Relaxed structures from a DFT study of the reaction SiH2Cl2(g) → SiH2Cl* + Cl* (dissociative adsorption; SiH2Cl goes to the Si atom and Cl to the Ga atom) at the two atoms of one dimer (bare Si and bare Ga) on otherwise H-covered Si(001)-2×1

They can include metastable forms and reference structures, such as a clean host or a free molecule. Learned potentials proposed many of the starting structures, and made any amorphous part.

A slab (Cl2GaH48Si112, net moment 1 μB), relaxed in r2SCAN+rVV10 with the first 64 atoms held:
163
Lattice="15.3748 0 0 0 15.3748 0 0 0 27.5" pbc="T T F"
H 1.922 0.789 6
H 5.766 0.789 6
H 9.609 0.789 6
H 13.453 0.789 6
H 1.922 3.055 6
H 5.766 3.055 6
H 9.609 3.055 6
H 13.453 3.055 6
H 1.922 4.633 6
H 5.766 4.633 6
H 9.609 4.633 6
H 13.453 4.633 6
H 1.922 6.899 6
H 5.766 6.899 6
H 9.609 6.899 6
H 13.453 6.899 6
H 1.922 8.476 6
H 5.766 8.476 6
H 9.609 8.476 6
H 13.453 8.476 6
H 1.922 10.742 6
H 5.766 10.742 6
H 9.609 10.742 6
H 13.453 10.742 6
H 1.922 12.32 6
H 5.766 12.32 6
H 9.609 12.32 6
H 13.453 12.32 6
H 1.922 14.586 6
H 5.766 14.586 6
H 9.609 14.586 6
H 13.453 14.586 6
Si 1.922 1.922 6.968
Si 5.766 1.922 6.968
Si 9.609 1.922 6.968
Si 13.453 1.922 6.968
Si 1.922 5.766 6.968
Si 5.766 5.766 6.968
Si 9.609 5.766 6.968
Si 13.453 5.766 6.968
Si 1.922 9.609 6.968
Si 5.766 9.609 6.968
Si 9.609 9.609 6.968
Si 13.453 9.609 6.968
Si 1.922 13.453 6.968
Si 5.766 13.453 6.968
Si 9.609 13.453 6.968
Si 13.453 13.453 6.968
Si 0 1.922 8.327
Si 3.844 1.922 8.327
Si 7.687 1.922 8.327
Si 11.531 1.922 8.327
Si 0 5.766 8.327
Si 3.844 5.766 8.327
Si 7.687 5.766 8.327
Si 11.531 5.766 8.327
Si 0 9.609 8.327
Si 3.844 9.609 8.327
Si 7.687 9.609 8.327
Si 11.531 9.609 8.327
Si 0 13.453 8.327
Si 3.844 13.453 8.327
Si 7.687 13.453 8.327
Si 11.531 13.453 8.327
Si 3.875 0 9.683
Si 7.652 0 9.681
Si 11.564 0 9.682
Si 15.342 0 9.683
Si 3.875 3.842 9.681
Si 7.656 3.844 9.684
Si 11.562 3.845 9.686
Si 15.346 3.84 9.678
Si 3.878 7.687 9.684
Si 7.663 7.687 9.694
Si 11.56 7.687 9.691
Si 15.337 7.687 9.688
Si 3.875 11.533 9.68
Si 7.656 11.53 9.685
Si 11.562 11.53 9.686
Si 15.347 11.534 9.678
Si 1.921 0 10.958
Si 9.607 -0.001 10.95
Si 1.922 3.842 10.956
Si 9.606 3.85 10.966
Si 1.922 7.687 10.956
Si 9.614 7.687 10.987
Si 1.923 11.532 10.956
Si 9.606 11.523 10.968
Si 5.763 0 11.122
Si 13.454 0 11.124
Si 5.762 3.84 11.118
Si 13.461 3.835 11.113
Si 5.766 7.687 11.126
Si 13.447 7.687 11.135
Si 5.762 11.536 11.118
Si 13.461 11.54 11.113
Si 1.921 1.922 12.273
Si 9.607 1.919 12.267
Si 1.923 5.765 12.271
Si 9.62 5.764 12.311
Si 1.924 9.61 12.271
Si 9.622 9.608 12.314
Si 1.921 13.453 12.273
Si 9.606 13.455 12.269
Si 5.761 1.921 12.522
Si 13.454 1.92 12.525
Si 13.463 5.744 12.516
Si 5.757 5.757 12.519
Si 5.757 9.619 12.518
Si 13.464 9.63 12.516
Si 5.762 13.454 12.523
Si 13.453 13.454 12.525
Si 0.108 1.921 13.767
Si 3.734 1.921 13.766
Si 7.792 1.917 13.758
Si 11.419 1.902 13.76
Si 11.468 5.686 13.785
Si 0.112 5.761 13.762
Si 3.733 5.764 13.764
Si 7.766 5.766 13.783
Si 0.112 9.614 13.761
Si 3.733 9.611 13.764
Si 7.765 9.613 13.781
Si 11.471 9.693 13.788
Si 0.108 13.453 13.767
Si 3.734 13.454 13.766
Si 7.792 13.456 13.76
Si 11.418 13.471 13.761
Ga 10.734 7.69 14.809
Si 0.718 0 14.986
Si 3.126 0 14.986
Si 8.4 0 14.983
Si 10.807 0 14.984
Si 0.719 3.843 14.986
Si 3.127 3.843 14.986
Si 8.395 3.834 14.983
Si 10.804 3.797 14.991
Si 0.714 7.688 14.977
Si 3.124 7.688 14.981
Si 8.303 7.691 15
Si 0.719 11.532 14.986
Si 3.127 11.532 14.986
Si 8.395 11.541 14.988
Si 10.804 11.578 14.996
H 0.183 0 16.381
H 3.661 0.001 16.38
H 7.862 0.001 16.376
H 11.346 0.001 16.376
H 0.183 3.845 16.38
H 3.664 3.844 16.379
H 7.863 3.811 16.38
H 11.332 3.79 16.39
H 0.179 7.688 16.373
H 3.654 7.688 16.377
H 0.182 11.528 16.379
H 3.664 11.532 16.38
H 7.862 11.557 16.383
H 11.335 11.588 16.392
Cl 11.696 7.645 17.32
H 9.545 5.72 17.402
Si 9.98 6.867 18.214
H 9.005 7.963 18.319
Cl 10.508 6.233 20.073

A slab (Cl2GaH48Si112, net moment 1 μB), relaxed in r2SCAN+rVV10 with the first 64 atoms held:
163
Lattice="15.3748 0 0 0 15.3748 0 0 0 27.5" pbc="T T F"
H 1.922 0.789 6
H 5.766 0.789 6
H 9.609 0.789 6
H 13.453 0.789 6
H 1.922 3.055 6
H 5.766 3.055 6
H 9.609 3.055 6
H 13.453 3.055 6
H 1.922 4.633 6
H 5.766 4.633 6
H 9.609 4.633 6
H 13.453 4.633 6
H 1.922 6.899 6
H 5.766 6.899 6
H 9.609 6.899 6
H 13.453 6.899 6
H 1.922 8.476 6
H 5.766 8.476 6
H 9.609 8.476 6
H 13.453 8.476 6
H 1.922 10.742 6
H 5.766 10.742 6
H 9.609 10.742 6
H 13.453 10.742 6
H 1.922 12.32 6
H 5.766 12.32 6
H 9.609 12.32 6
H 13.453 12.32 6
H 1.922 14.586 6
H 5.766 14.586 6
H 9.609 14.586 6
H 13.453 14.586 6
Si 1.922 1.922 6.968
Si 5.766 1.922 6.968
Si 9.609 1.922 6.968
Si 13.453 1.922 6.968
Si 1.922 5.766 6.968
Si 5.766 5.766 6.968
Si 9.609 5.766 6.968
Si 13.453 5.766 6.968
Si 1.922 9.609 6.968
Si 5.766 9.609 6.968
Si 9.609 9.609 6.968
Si 13.453 9.609 6.968
Si 1.922 13.453 6.968
Si 5.766 13.453 6.968
Si 9.609 13.453 6.968
Si 13.453 13.453 6.968
Si 0 1.922 8.327
Si 3.844 1.922 8.327
Si 7.687 1.922 8.327
Si 11.531 1.922 8.327
Si 0 5.766 8.327
Si 3.844 5.766 8.327
Si 7.687 5.766 8.327
Si 11.531 5.766 8.327
Si 0 9.609 8.327
Si 3.844 9.609 8.327
Si 7.687 9.609 8.327
Si 11.531 9.609 8.327
Si 0 13.453 8.327
Si 3.844 13.453 8.327
Si 7.687 13.453 8.327
Si 11.531 13.453 8.327
Si 3.874 0 9.683
Si 7.651 0 9.681
Si 11.564 0 9.682
Si 15.342 0 9.683
Si 3.875 3.842 9.681
Si 7.655 3.844 9.684
Si 11.561 3.845 9.686
Si 15.346 3.84 9.677
Si 3.878 7.687 9.684
Si 7.663 7.688 9.694
Si 11.559 7.687 9.691
Si 15.337 7.687 9.688
Si 3.875 11.533 9.681
Si 7.657 11.53 9.685
Si 11.562 11.53 9.686
Si 15.347 11.535 9.678
Si 1.921 0 10.958
Si 9.607 -0.001 10.95
Si 1.922 3.843 10.956
Si 9.605 3.85 10.966
Si 1.922 7.687 10.956
Si 9.614 7.687 10.988
Si 1.923 11.533 10.956
Si 9.607 11.522 10.969
Si 5.763 0 11.122
Si 13.454 0 11.124
Si 5.762 3.84 11.119
Si 13.461 3.835 11.112
Si 5.766 7.688 11.127
Si 13.447 7.688 11.135
Si 5.762 11.536 11.118
Si 13.462 11.54 11.113
Si 1.92 1.922 12.273
Si 9.606 1.919 12.267
Si 1.923 5.765 12.271
Si 9.617 5.764 12.312
Si 1.924 9.61 12.271
Si 9.623 9.608 12.317
Si 1.921 13.453 12.273
Si 9.606 13.455 12.269
Si 5.761 1.921 12.522
Si 13.454 1.92 12.523
Si 13.463 5.745 12.514
Si 5.757 5.757 12.52
Si 5.758 9.619 12.519
Si 13.465 9.631 12.515
Si 5.762 13.454 12.523
Si 13.453 13.455 12.525
Si 0.108 1.922 13.767
Si 3.733 1.922 13.767
Si 7.792 1.917 13.757
Si 11.419 1.902 13.758
Si 11.467 5.689 13.782
Si 0.111 5.762 13.761
Si 3.732 5.764 13.765
Si 7.764 5.77 13.786
Si 0.112 9.614 13.76
Si 3.733 9.612 13.765
Si 7.765 9.611 13.783
Si 11.474 9.692 13.791
Si 0.108 13.453 13.767
Si 3.734 13.454 13.766
Si 7.793 13.456 13.761
Si 11.419 13.471 13.761
Ga 10.723 7.691 14.803
Si 0.717 0 14.986
Si 3.125 0 14.986
Si 8.401 0 14.983
Si 10.808 0 14.983
Si 0.717 3.844 14.986
Si 3.125 3.843 14.987
Si 8.393 3.834 14.982
Si 10.803 3.799 14.985
Si 0.713 7.688 14.977
Si 3.124 7.688 14.982
Si 8.299 7.693 15.009
Si 0.719 11.532 14.986
Si 3.127 11.532 14.986
Si 8.396 11.54 14.988
Si 10.804 11.578 14.996
H 0.182 0 16.38
H 3.66 0.001 16.38
H 7.863 0.003 16.377
H 11.347 0.003 16.376
H 0.178 3.847 16.38
H 3.661 3.844 16.38
H 7.865 3.808 16.38
H 11.333 3.791 16.385
H 0.178 7.689 16.372
H 3.654 7.688 16.378
H 0.182 11.529 16.379
H 3.663 11.533 16.38
H 7.865 11.556 16.384
H 11.335 11.59 16.393
H 9.556 5.721 17.297
Cl 11.762 7.574 17.321
Si 10.26 6.527 18.304
Cl 8.983 7.854 19.157
H 10.931 5.739 19.349

A slab (Cl2GaH48Si112, net moment 1 μB), relaxed in r2SCAN+rVV10 with the first 64 atoms held:
163
Lattice="15.3748 0 0 0 15.3748 0 0 0 27.5" pbc="T T F"
H 1.922 0.789 6
H 5.766 0.789 6
H 9.609 0.789 6
H 13.453 0.789 6
H 1.922 3.055 6
H 5.766 3.055 6
H 9.609 3.055 6
H 13.453 3.055 6
H 1.922 4.633 6
H 5.766 4.633 6
H 9.609 4.633 6
H 13.453 4.633 6
H 1.922 6.899 6
H 5.766 6.899 6
H 9.609 6.899 6
H 13.453 6.899 6
H 1.922 8.476 6
H 5.766 8.476 6
H 9.609 8.476 6
H 13.453 8.476 6
H 1.922 10.742 6
H 5.766 10.742 6
H 9.609 10.742 6
H 13.453 10.742 6
H 1.922 12.32 6
H 5.766 12.32 6
H 9.609 12.32 6
H 13.453 12.32 6
H 1.922 14.586 6
H 5.766 14.586 6
H 9.609 14.586 6
H 13.453 14.586 6
Si 1.922 1.922 6.968
Si 5.766 1.922 6.968
Si 9.609 1.922 6.968
Si 13.453 1.922 6.968
Si 1.922 5.766 6.968
Si 5.766 5.766 6.968
Si 9.609 5.766 6.968
Si 13.453 5.766 6.968
Si 1.922 9.609 6.968
Si 5.766 9.609 6.968
Si 9.609 9.609 6.968
Si 13.453 9.609 6.968
Si 1.922 13.453 6.968
Si 5.766 13.453 6.968
Si 9.609 13.453 6.968
Si 13.453 13.453 6.968
Si 0 1.922 8.327
Si 3.844 1.922 8.327
Si 7.687 1.922 8.327
Si 11.531 1.922 8.327
Si 0 5.766 8.327
Si 3.844 5.766 8.327
Si 7.687 5.766 8.327
Si 11.531 5.766 8.327
Si 0 9.609 8.327
Si 3.844 9.609 8.327
Si 7.687 9.609 8.327
Si 11.531 9.609 8.327
Si 0 13.453 8.327
Si 3.844 13.453 8.327
Si 7.687 13.453 8.327
Si 11.531 13.453 8.327
Si 3.875 0 9.683
Si 7.652 0 9.681
Si 11.564 0 9.683
Si 15.342 0 9.684
Si 3.875 3.842 9.68
Si 7.656 3.844 9.684
Si 11.563 3.844 9.684
Si 15.347 3.84 9.677
Si 3.878 7.688 9.684
Si 7.663 7.688 9.694
Si 11.558 7.688 9.692
Si 15.337 7.688 9.688
Si 3.876 11.533 9.681
Si 7.657 11.53 9.685
Si 11.562 11.53 9.685
Si 15.347 11.535 9.677
Si 1.921 0 10.958
Si 9.606 0 10.952
Si 1.923 3.842 10.956
Si 9.608 3.849 10.964
Si 1.921 7.687 10.956
Si 9.613 7.688 10.989
Si 1.923 11.533 10.956
Si 9.609 11.524 10.966
Si 5.763 -0.001 11.123
Si 13.453 0 11.125
Si 5.761 3.838 11.117
Si 13.462 3.834 11.111
Si 5.766 7.688 11.127
Si 13.446 7.688 11.135
Si 5.762 11.535 11.119
Si 13.462 11.541 11.112
Si 1.921 1.922 12.274
Si 9.606 1.92 12.269
Si 1.923 5.764 12.27
Si 9.615 5.762 12.309
Si 1.924 9.61 12.271
Si 9.618 9.611 12.317
Si 1.921 13.453 12.274
Si 9.605 13.455 12.268
Si 5.762 1.921 12.523
Si 13.453 1.921 12.526
Si 13.466 5.743 12.512
Si 5.754 5.755 12.516
Si 5.757 9.619 12.52
Si 13.466 9.632 12.515
Si 5.763 13.454 12.524
Si 13.453 13.454 12.525
Si 0.108 1.921 13.768
Si 3.733 1.921 13.766
Si 7.792 1.919 13.761
Si 11.418 1.904 13.762
Si 11.469 5.677 13.778
Si 0.112 5.761 13.762
Si 3.732 5.764 13.764
Si 7.762 5.761 13.778
Si 0.113 9.614 13.762
Si 3.733 9.611 13.765
Si 7.764 9.614 13.787
Si 11.474 9.702 13.789
Si 0.108 13.453 13.767
Si 3.734 13.453 13.766
Si 7.794 13.453 13.763
Si 11.417 13.471 13.76
Ga 10.72 7.689 14.761
Si 0.717 0 14.987
Si 3.126 0 14.986
Si 8.4 -0.001 14.983
Si 10.808 0 14.984
Si 0.719 3.843 14.986
Si 3.126 3.843 14.986
Si 8.391 3.837 14.989
Si 10.8 3.798 14.994
Si 0.714 7.687 14.978
Si 3.124 7.687 14.982
Si 8.301 7.684 14.993
Si 0.719 11.532 14.986
Si 3.127 11.532 14.987
Si 8.394 11.54 14.998
Si 10.803 11.583 15.003
H 0.182 0 16.381
H 3.661 0 16.38
H 7.863 0 16.377
H 11.347 0 16.376
H 0.181 3.846 16.38
H 3.663 3.844 16.38
H 7.863 3.82 16.387
H 11.333 3.799 16.392
H 0.177 7.687 16.372
H 3.656 7.687 16.377
H 0.181 11.529 16.38
H 3.664 11.532 16.38
H 7.86 11.562 16.392
H 11.343 11.598 16.395
H 11.439 7.65 16.632
H 9.711 6.297 17.761
Si 10.669 7.402 17.905
Cl 9.738 9.135 18.401
Cl 12.084 6.92 19.283
